Relaxed crystal structures

Gd2MnAl3 (R-3m), relaxed in r2SCAN:
{"group": "R-3m", "cell": {"a": 5.584, "c": 13.624}, "sites": [["Mn", "3a", 0, 0, 0], ["Gd", "6c", 0, 0, 0.3741], ["Al", "9d", 0.5, 0, 0.5]]}

Gd2MnAl3 (P63/mmc), relaxed in r2SCAN:
{"group": "P6_3/mmc", "cell": {"a": 5.642, "c": 8.905}, "sites": [["Mn", "2a", 0, 0, 0], ["Gd", "4f", "1/3", "2/3", 0.0582], ["Al", "6h", 0.8337, 0.6674, 0.25]]}
